Relaxed crystal structures

ZrNCl (Pmmn), relaxed in vdW-DF-cx:
{"group": "Pmmn", "origin": 2, "cell": {"a": 3.52, "b": 4.127, "c": 8.302}, "sites": [["Zr", "2a", 0.25, 0.25, 0.1073], ["N", "2b", 0.25, 0.75, 0.0393], ["Cl", "2b", 0.25, 0.75, 0.6614]]}

ZrNCl (R-3m), relaxed in vdW-DF-cx:
{"group": "R-3m", "cell": {"a": 3.597, "c": 27.95}, "sites": [["Zr", "6c", 0, 0, 0.1199], ["N", "6c", 0, 0, 0.1973], ["Cl", "6c", 0, 0, 0.389]]}

ZrCl2 (R3m), relaxed in vdW-DF-cx:
{"group": "R3m", "cell": {"a": 3.365, "c": 19.515}, "sites": [["Zr", "3a", 0, 0, 0], ["Cl", "3a", 0, 0, 0.2456], ["Cl", "3a", 0, 0, 0.421]]}

ZrBrCl (P-6m2), relaxed in vdW-DF-cx:
{"group": "P-6m2", "cell": {"a": 3.437, "c": 13.413}, "sites": [["Zr", "1c", "1/3", "2/3", 0], ["Zr", "1f", "2/3", "1/3", 0.5], ["Cl", "2i", "2/3", "1/3", 0.1254], ["Br", "2h", "1/3", "2/3", 0.3613]]}

ZrICl (P-6m2), relaxed in vdW-DF-cx:
{"group": "P-6m2", "cell": {"a": 3.574, "c": 13.871}, "sites": [["Zr", "1c", "1/3", "2/3", 0], ["Zr", "1f", "2/3", "1/3", 0.5], ["Cl", "2i", "2/3", "1/3", 0.1175], ["I", "2h", "1/3", "2/3", 0.3544]]}

ZrBrCl (P-3m1), relaxed in vdW-DF-cx:
{"group": "P-3m1", "cell": {"a": 3.437, "c": 26.841}, "sites": [["Zr", "2d", "1/3", "2/3", 0.121], ["Zr", "2d", "1/3", "2/3", 0.6292], ["Cl", "2d", "1/3", "2/3", 0.9417], ["Cl", "2d", "1/3", "2/3", 0.8164], ["Br", "2d", "1/3", "2/3", 0.3015], ["Br", "2d", "1/3", "2/3", 0.4401]]}
